Relaxed structures from a DFT study of SO2Cl2 adsorbed on hydroxylated α-Al2O3(0001), with 15.3 bridging OH per nm²

They can include metastable forms and reference structures, such as a clean host or a free molecule. Learned potentials proposed many of the starting structures, and made any amorphous part.

The free adsorbate (2 Cl, 2 O and 1 S atoms), relaxed in r2SCAN+rVV10:
5
pbc="F F F"
S -0.159 -0.185 -0.046
O 0.351 -1.405 -0.559
O -1.536 0.028 0.22
Cl 0.473 1.31 -1.26
Cl 0.871 0.252 1.645

A slab (49 Al, 2 Cl, 21 H, 86 O and 1 S atoms), relaxed in r2SCAN+rVV10 with the first 35 atoms held:
159
Lattice="12.5758 0 0 -6.2879 10.891 0 0 0 28" pbc="T T F"
Al 0.001 0 5
Al 8.085 1.556 5
Al 3.594 3.112 5
Al -0.897 4.668 5
Al 7.187 6.224 5
Al 2.696 7.78 5
Al -1.796 9.335 5
O 11.002 0.59 5.137
O 1.299 1.069 5.137
O 3.871 1.453 5.137
O 6.511 2.146 5.137
O 9.383 2.625 5.137
O -0.621 3.009 5.137
O 2.019 3.702 5.137
O 4.892 4.181 5.137
O 7.464 4.565 5.137
O -2.472 5.258 5.137
O 0.401 5.737 5.137
O 2.972 6.121 5.137
O 5.612 6.814 5.137
O -4.091 7.293 5.137
O -1.519 7.677 5.137
O 1.121 8.369 5.137
O 3.994 8.848 5.137
O 6.565 9.233 5.137
O -3.37 9.925 5.137
O -0.498 10.404 5.137
O 2.074 10.789 5.137
Al 5.391 1.038 6.002
Al 0.899 2.594 6.002
Al 8.984 4.149 6.002
Al 4.492 5.705 6.002
Al 0.001 7.261 6.002
Al -4.49 8.817 6.002
Al 3.594 10.373 6.002
Al 2.696 0.519 6.281
Al 10.78 2.075 6.281
Al 6.289 3.631 6.281
Al 1.797 5.187 6.282
Al -2.694 6.743 6.281
Al 5.391 8.299 6.282
Al 0.899 9.854 6.281
O 4.275 0.066 7.28
O 6.789 0.559 7.278
O 9.598 0.933 7.28
O -0.216 1.621 7.281
O 2.297 2.115 7.277
O 5.107 2.49 7.279
O 7.869 3.177 7.281
O 10.382 3.671 7.278
O 0.615 4.045 7.278
O 3.377 4.734 7.281
O 5.891 5.227 7.279
O 8.7 5.601 7.279
O -1.114 6.289 7.28
O 1.4 6.782 7.279
O 4.208 7.156 7.281
O 6.969 7.844 7.282
O -3.093 8.338 7.279
O -0.283 8.712 7.279
O 2.479 9.401 7.28
O 4.992 9.894 7.279
O -4.775 10.268 7.279
Al 3.594 3.11 8.149
Al 0.002 -0.001 8.152
Al 8.086 1.554 8.151
Al -0.896 4.667 8.152
Al 7.189 6.222 8.152
Al 2.696 7.779 8.151
Al -1.795 9.334 8.151
Al 5.387 1.038 8.611
Al 0.896 2.595 8.612
Al 8.982 4.15 8.611
Al 4.488 5.706 8.612
Al -0.002 7.261 8.611
Al -4.493 8.818 8.612
Al 3.591 10.374 8.612
O 8.36 0.12 9.464
O 11.186 0.477 9.469
O 1.112 0.964 9.466
O 3.867 1.676 9.46
O 6.695 2.034 9.467
O 9.197 2.52 9.467
O -0.623 3.232 9.463
O 2.204 3.593 9.466
O 4.706 4.077 9.466
O 7.463 4.788 9.463
O -2.288 5.145 9.468
O 0.213 5.631 9.464
O 2.971 6.344 9.469
O 5.794 6.7 9.475
O 8.298 7.188 9.467
O -1.521 7.901 9.463
O 1.305 8.259 9.466
O 3.807 8.745 9.467
O 6.564 9.455 9.466
O -3.187 9.814 9.468
O -0.684 10.3 9.466
Al 2.696 0.519 10.391
Al 10.781 2.074 10.387
Al 6.29 3.628 10.384
Al 1.794 5.183 10.392
Al -2.692 6.741 10.386
Al 5.391 8.298 10.387
Al 0.898 9.853 10.387
Al 12.555 0.022 10.723
Al 8.064 1.575 10.722
Al 3.573 3.129 10.717
Al -0.919 4.688 10.724
Al 7.167 6.244 10.724
Al 2.67 7.797 10.72
Al -1.82 9.357 10.722
O 6.939 0.444 11.61
O 9.605 1.098 11.568
O -0.422 1.544 11.628
O 2.441 2.003 11.598
H 0.331 2.159 11.647
O 5.114 2.654 11.56
O 7.666 3.097 11.629
O -2.044 3.555 11.611
H 8.424 3.707 11.645
O 0.621 4.215 11.57
O 3.178 4.653 11.629
O 6.052 5.106 11.618
H 3.926 5.275 11.63
O 8.709 5.766 11.568
O -1.321 6.211 11.627
O 1.538 6.669 11.599
H -0.565 6.822 11.646
O 4.21 7.33 11.578
O 6.764 7.764 11.634
O -2.944 8.223 11.61
O -0.279 8.882 11.569
O 2.272 9.319 11.63
O 5.146 9.778 11.617
H 3.022 9.938 11.649
O -4.769 10.435 11.571
O -2.222 10.877 11.627
H 4.814 0.606 11.653
H 7.519 8.378 11.652
H 7.333 0.16 12.438
H -1.643 3.271 12.436
H 6.482 4.78 12.412
H -2.544 7.937 12.434
H 5.565 9.492 12.432
H 9.774 1.359 12.472
H 2.807 1.761 12.452
H 5.264 2.873 12.479
H 0.784 4.469 12.479
H 8.883 6.024 12.472
H 1.863 6.403 12.462
H 4.334 7.669 12.464
H -0.116 9.147 12.473
H -4.593 10.701 12.473
O 3.403 2.975 14.332
O 1.767 4.871 14.354
Cl 4.491 5.559 14.461
S 2.984 4.261 14.764
Cl 2.948 4.214 16.799

A slab (49 Al, 2 Cl, 21 H, 86 O and 1 S atoms), relaxed in r2SCAN+rVV10 with the first 35 atoms held:
159
Lattice="12.5758 0 0 -6.2879 10.891 0 0 0 28" pbc="T T F"
Al 0.001 0 5
Al 8.085 1.556 5
Al 3.594 3.112 5
Al -0.897 4.668 5
Al 7.187 6.224 5
Al 2.696 7.78 5
Al -1.796 9.335 5
O 11.002 0.59 5.137
O 1.299 1.069 5.137
O 3.871 1.453 5.137
O 6.511 2.146 5.137
O 9.383 2.625 5.137
O -0.621 3.009 5.137
O 2.019 3.702 5.137
O 4.892 4.181 5.137
O 7.464 4.565 5.137
O -2.472 5.258 5.137
O 0.401 5.737 5.137
O 2.972 6.121 5.137
O 5.612 6.814 5.137
O -4.091 7.293 5.137
O -1.519 7.677 5.137
O 1.121 8.369 5.137
O 3.994 8.848 5.137
O 6.565 9.233 5.137
O -3.37 9.925 5.137
O -0.498 10.404 5.137
O 2.074 10.789 5.137
Al 5.391 1.038 6.002
Al 0.899 2.594 6.002
Al 8.984 4.149 6.002
Al 4.492 5.705 6.002
Al 0.001 7.261 6.002
Al -4.49 8.817 6.002
Al 3.594 10.373 6.002
Al 2.696 0.519 6.281
Al 10.78 2.075 6.281
Al 6.289 3.631 6.281
Al 1.797 5.187 6.281
Al -2.694 6.742 6.281
Al 5.391 8.299 6.281
Al 0.899 9.854 6.281
O 4.276 0.066 7.281
O 6.789 0.559 7.278
O 9.598 0.933 7.279
O -0.216 1.622 7.28
O 2.298 2.116 7.279
O 5.107 2.489 7.279
O 7.869 3.177 7.281
O 10.382 3.671 7.277
O 0.616 4.045 7.279
O 3.376 4.732 7.283
O 5.89 5.226 7.279
O 8.699 5.6 7.278
O -1.114 6.289 7.279
O 1.4 6.783 7.278
O 4.208 7.156 7.28
O 6.97 7.844 7.28
O -3.092 8.338 7.278
O -0.283 8.712 7.279
O 2.479 9.401 7.281
O 4.992 9.894 7.277
O -4.775 10.268 7.278
Al 0.001 -0.001 8.15
Al -0.897 4.667 8.149
Al 8.087 1.554 8.152
Al 3.595 3.109 8.152
Al 7.188 6.222 8.151
Al 2.696 7.778 8.151
Al -1.796 9.334 8.151
Al 5.388 1.038 8.611
Al 0.895 2.594 8.611
Al 8.981 4.149 8.611
Al 4.489 5.706 8.612
Al -0.003 7.263 8.611
Al -4.494 8.817 8.611
Al 3.592 10.374 8.612
O 8.361 0.12 9.465
O 11.186 0.477 9.466
O 1.113 0.964 9.46
O 3.869 1.677 9.461
O 6.696 2.033 9.468
O 9.198 2.52 9.467
O -0.623 3.234 9.463
O 2.2 3.59 9.477
O 4.705 4.076 9.469
O 7.462 4.788 9.463
O -2.289 5.147 9.465
O 0.214 5.634 9.464
O 2.971 6.343 9.467
O 5.795 6.701 9.47
O 8.298 7.187 9.465
O -1.521 7.9 9.463
O 1.305 8.257 9.469
O 3.808 8.743 9.466
O 6.563 9.455 9.462
O -3.187 9.812 9.467
O -0.684 10.299 9.466
Al 2.694 0.514 10.385
Al 10.781 2.073 10.391
Al 6.292 3.629 10.385
Al 1.794 5.187 10.388
Al -2.694 6.741 10.387
Al 5.393 8.298 10.388
Al 0.899 9.853 10.387
Al 12.557 0.019 10.719
Al 8.065 1.576 10.724
Al 3.574 3.128 10.724
Al -0.926 4.686 10.716
Al 7.165 6.245 10.724
Al 2.674 7.801 10.722
Al -1.819 9.355 10.722
O 6.938 0.443 11.611
H 4.829 0.597 11.641
O 9.605 1.099 11.572
O -0.419 1.542 11.617
O 2.454 1.993 11.612
H 0.328 2.163 11.634
O 5.117 2.652 11.565
O 7.663 3.097 11.629
O -2.043 3.554 11.611
O 0.614 4.223 11.577
O 3.18 4.656 11.636
O 6.041 5.11 11.612
H 3.936 5.269 11.643
O 8.706 5.766 11.566
O -1.322 6.208 11.626
O 1.552 6.667 11.615
H -0.574 6.829 11.646
O 4.214 7.324 11.572
O 6.764 7.766 11.628
O -2.945 8.223 11.606
O -0.277 8.877 11.567
O 2.272 9.321 11.629
O 5.143 9.78 11.611
O -4.77 10.441 11.571
O -2.216 10.878 11.625
H 8.419 3.709 11.651
H 7.515 8.383 11.654
H 3.024 9.938 11.652
H 7.336 0.157 12.436
H 2.868 1.663 12.414
H 6.444 4.82 12.434
H 1.961 6.386 12.437
H -2.563 7.946 12.441
H 5.545 9.506 12.438
H 9.78 1.369 12.474
H 5.301 2.889 12.473
H -1.656 3.29 12.45
H 0.708 4.568 12.465
H 8.881 6.014 12.473
H 4.38 7.604 12.472
H -0.111 9.136 12.473
H -4.641 10.728 12.476
O 1.206 0.99 14.431
Cl 2.226 3.601 14.392
O -0.47 2.844 14.496
S 0.779 2.275 14.861
Cl 0.871 2.282 16.896

A slab (49 Al, 2 Cl, 21 H, 86 O and 1 S atoms), relaxed in r2SCAN+rVV10 with the first 35 atoms held:
159
Lattice="12.5758 0 0 -6.2879 10.891 0 0 0 28" pbc="T T F"
Al 0.001 0 5
Al 8.085 1.556 5
Al 3.594 3.112 5
Al -0.897 4.668 5
Al 7.187 6.224 5
Al 2.696 7.78 5
Al -1.796 9.335 5
O 11.002 0.59 5.137
O 1.299 1.069 5.137
O 3.871 1.453 5.137
O 6.511 2.146 5.137
O 9.383 2.625 5.137
O -0.621 3.009 5.137
O 2.019 3.702 5.137
O 4.892 4.181 5.137
O 7.464 4.565 5.137
O -2.472 5.258 5.137
O 0.401 5.737 5.137
O 2.972 6.121 5.137
O 5.612 6.814 5.137
O -4.091 7.293 5.137
O -1.519 7.677 5.137
O 1.121 8.369 5.137
O 3.994 8.848 5.137
O 6.565 9.233 5.137
O -3.37 9.925 5.137
O -0.498 10.404 5.137
O 2.074 10.789 5.137
Al 5.391 1.038 6.002
Al 0.899 2.594 6.002
Al 8.984 4.149 6.002
Al 4.492 5.705 6.002
Al 0.001 7.261 6.002
Al -4.49 8.817 6.002
Al 3.594 10.373 6.002
Al 2.696 0.519 6.281
Al 10.78 2.075 6.281
Al 6.288 3.631 6.281
Al 1.797 5.187 6.281
Al -2.694 6.743 6.281
Al 5.391 8.298 6.281
Al 0.899 9.854 6.281
O 4.276 0.065 7.281
O 6.789 0.559 7.278
O 9.598 0.933 7.28
O -0.217 1.621 7.281
O 2.297 2.115 7.277
O 5.106 2.489 7.279
O 7.868 3.177 7.28
O 10.382 3.671 7.277
O 0.614 4.044 7.278
O 3.377 4.733 7.28
O 5.89 5.227 7.278
O 8.699 5.601 7.279
O -1.114 6.289 7.28
O 1.399 6.783 7.279
O 4.208 7.157 7.28
O 6.97 7.844 7.28
O -3.092 8.338 7.278
O -0.283 8.712 7.279
O 2.479 9.401 7.281
O 4.992 9.895 7.279
O -4.775 10.268 7.278
Al 0.002 -0.001 8.15
Al 8.086 1.555 8.149
Al 3.593 3.11 8.151
Al -0.897 4.666 8.151
Al 7.187 6.222 8.151
Al 2.696 7.778 8.152
Al -1.795 9.334 8.152
Al 5.385 1.038 8.612
Al 0.896 2.594 8.612
Al 8.98 4.151 8.611
Al 4.488 5.705 8.612
Al -0.002 7.261 8.612
Al -4.492 8.817 8.611
Al 3.591 10.374 8.612
O 8.362 0.121 9.467
O 11.182 0.476 9.475
O 1.11 0.963 9.463
O 3.867 1.677 9.463
O 6.694 2.034 9.467
O 9.197 2.522 9.466
O -0.625 3.23 9.463
O 2.203 3.591 9.465
O 4.705 4.076 9.467
O 7.461 4.788 9.464
O -2.289 5.146 9.466
O 0.213 5.631 9.465
O 2.97 6.345 9.465
O 5.796 6.7 9.468
O 8.298 7.187 9.466
O -1.521 7.901 9.463
O 1.305 8.258 9.47
O 3.806 8.744 9.468
O 6.563 9.454 9.461
O -3.187 9.813 9.467
O -0.684 10.3 9.466
Al 2.695 0.517 10.392
Al 10.78 2.075 10.391
Al 6.287 3.629 10.387
Al 1.797 5.185 10.39
Al -2.693 6.742 10.386
Al 5.391 8.295 10.381
Al 0.898 9.853 10.388
Al 12.557 0.016 10.718
Al 8.06 1.576 10.717
Al 3.57 3.131 10.722
Al -0.921 4.688 10.721
Al 7.165 6.243 10.723
Al 2.673 7.799 10.725
Al -1.82 9.357 10.723
O 6.938 0.444 11.61
O 9.598 1.11 11.584
O -0.413 1.54 11.629
O 2.435 2.004 11.596
H 0.339 2.158 11.62
O 5.112 2.654 11.566
O 7.663 3.097 11.628
O -2.041 3.554 11.614
H 8.414 3.715 11.644
O 0.621 4.212 11.56
O 3.17 4.652 11.63
O 6.04 5.11 11.612
O 8.706 5.765 11.566
O -1.323 6.209 11.627
O 1.547 6.668 11.61
O 4.216 7.322 11.567
O 6.766 7.765 11.628
O -2.945 8.223 11.607
H 7.522 8.377 11.647
O -0.278 8.88 11.569
O 2.274 9.322 11.634
O 5.15 9.772 11.617
O -4.77 10.435 11.569
O -2.222 10.877 11.627
H 4.813 0.607 11.653
H 3.923 5.266 11.652
H -0.568 6.822 11.652
H 3.026 9.937 11.654
H 7.338 0.159 12.434
H 6.44 4.822 12.435
H 1.931 6.374 12.439
H -2.556 7.941 12.438
H 5.59 9.456 12.411
H 9.717 1.469 12.463
H 2.764 1.735 12.456
H 5.274 2.909 12.474
H -1.637 3.309 12.451
H 0.774 4.421 12.48
H 8.883 6.013 12.473
H 4.386 7.582 12.471
H -0.116 9.143 12.474
H -4.613 10.707 12.474
O 1.238 1.079 14.304
O -0.38 2.988 14.318
Cl 11.095 0.407 14.555
S 0.048 1.706 14.759
Cl 0.177 1.8 16.787

A slab (49 Al, 2 Cl, 21 H, 86 O and 1 S atoms), relaxed in r2SCAN+rVV10 with the first 35 atoms held:
159
Lattice="12.5758 0 0 -6.2879 10.891 0 0 0 28" pbc="T T F"
Al 0.001 0 5
Al 8.085 1.556 5
Al 3.594 3.112 5
Al -0.897 4.668 5
Al 7.187 6.224 5
Al 2.696 7.78 5
Al -1.796 9.335 5
O 11.002 0.59 5.137
O 1.299 1.069 5.137
O 3.871 1.453 5.137
O 6.511 2.146 5.137
O 9.383 2.625 5.137
O -0.621 3.009 5.137
O 2.019 3.702 5.137
O 4.892 4.181 5.137
O 7.464 4.565 5.137
O -2.472 5.258 5.137
O 0.401 5.737 5.137
O 2.972 6.121 5.137
O 5.612 6.814 5.137
O -4.091 7.293 5.137
O -1.519 7.677 5.137
O 1.121 8.369 5.137
O 3.994 8.848 5.137
O 6.565 9.233 5.137
O -3.37 9.925 5.137
O -0.498 10.404 5.137
O 2.074 10.789 5.137
Al 5.391 1.038 6.002
Al 0.899 2.594 6.002
Al 8.984 4.149 6.002
Al 4.492 5.705 6.002
Al 0.001 7.261 6.002
Al -4.49 8.817 6.002
Al 3.594 10.373 6.002
Al 2.696 0.519 6.281
Al 10.78 2.075 6.281
Al 6.289 3.631 6.281
Al 1.798 5.187 6.281
Al -2.694 6.742 6.281
Al 5.39 8.298 6.281
Al 0.899 9.854 6.28
O 4.274 0.065 7.281
O 6.788 0.559 7.277
O 9.597 0.933 7.279
O -0.216 1.621 7.28
O 2.297 2.115 7.277
O 5.106 2.489 7.279
O 7.869 3.177 7.28
O 10.382 3.671 7.278
O 0.615 4.045 7.279
O 3.377 4.733 7.28
O 5.891 5.227 7.279
O 8.7 5.601 7.279
O -1.114 6.288 7.28
O 1.399 6.782 7.278
O 4.208 7.156 7.279
O 6.97 7.845 7.282
O -3.092 8.339 7.279
O -0.283 8.712 7.278
O 2.479 9.4 7.28
O 4.993 9.894 7.278
O -4.774 10.268 7.28
Al 0.001 0 8.149
Al -1.794 9.334 8.15
Al 8.085 1.554 8.151
Al 3.594 3.11 8.151
Al -0.897 4.666 8.151
Al 7.187 6.222 8.152
Al 2.697 7.778 8.151
Al 5.387 1.038 8.611
Al 0.896 2.595 8.611
Al 8.979 4.149 8.611
Al 4.489 5.706 8.612
Al -0.001 7.261 8.611
Al -4.494 8.818 8.611
Al 3.589 10.373 8.612
O 8.359 0.12 9.463
O 11.185 0.478 9.466
O 1.113 0.966 9.466
O 3.867 1.674 9.463
O 6.695 2.035 9.465
O 9.196 2.52 9.466
O -0.623 3.232 9.463
O 2.203 3.59 9.466
O 4.705 4.075 9.465
O 7.462 4.789 9.465
O -2.288 5.144 9.467
O 0.214 5.631 9.466
O 2.971 6.345 9.463
O 5.796 6.702 9.47
O 8.298 7.188 9.467
O -1.521 7.898 9.46
O 1.304 8.257 9.467
O 3.808 8.744 9.466
O 6.565 9.456 9.466
O -3.19 9.811 9.475
O -0.686 10.297 9.463
Al 2.696 0.518 10.391
Al 10.779 2.074 10.387
Al 6.288 3.629 10.389
Al 1.799 5.186 10.386
Al -2.694 6.739 10.38
Al 5.39 8.297 10.388
Al 0.898 9.852 10.391
Al 12.552 0.02 10.716
Al 8.062 1.575 10.723
Al 3.57 3.132 10.722
Al -0.919 4.687 10.722
Al 7.164 6.243 10.725
Al 2.672 7.801 10.723
Al -1.815 9.351 10.718
O 6.927 0.448 11.596
H 4.831 0.601 11.621
O 9.604 1.098 11.566
O -0.421 1.541 11.628
O 2.451 1.998 11.614
H 0.329 2.16 11.644
O 5.113 2.655 11.56
O 7.662 3.096 11.63
O -2.044 3.555 11.611
O 0.622 4.209 11.566
O 3.169 4.653 11.627
O 6.039 5.112 11.61
O 8.708 5.765 11.566
O -1.319 6.21 11.628
O 1.547 6.666 11.607
H -0.563 6.822 11.647
O 4.214 7.324 11.569
O 6.766 7.766 11.634
O -2.934 8.216 11.617
O -0.278 8.879 11.569
O 2.27 9.321 11.627
O 5.142 9.779 11.61
O -4.775 10.444 11.584
O -2.21 10.874 11.629
H 8.415 3.71 11.65
H 3.924 5.266 11.652
H 7.518 8.381 11.654
H 3.017 9.942 11.653
H -1.646 3.266 12.436
H 6.423 4.818 12.439
H 1.937 6.385 12.438
H -2.495 7.899 12.41
H 5.544 9.493 12.433
H 7.257 0.178 12.456
H 9.768 1.349 12.474
H 2.854 1.752 12.452
H 5.266 2.867 12.48
H 0.797 4.46 12.473
H 8.878 6.024 12.471
H 4.374 7.59 12.474
H -0.122 9.15 12.474
H -4.658 10.806 12.462
O 4.101 1.418 14.324
O -0.565 10.403 14.311
Cl -3.283 9.726 14.547
S 4.529 0.136 14.763
Cl 4.648 0.223 16.793
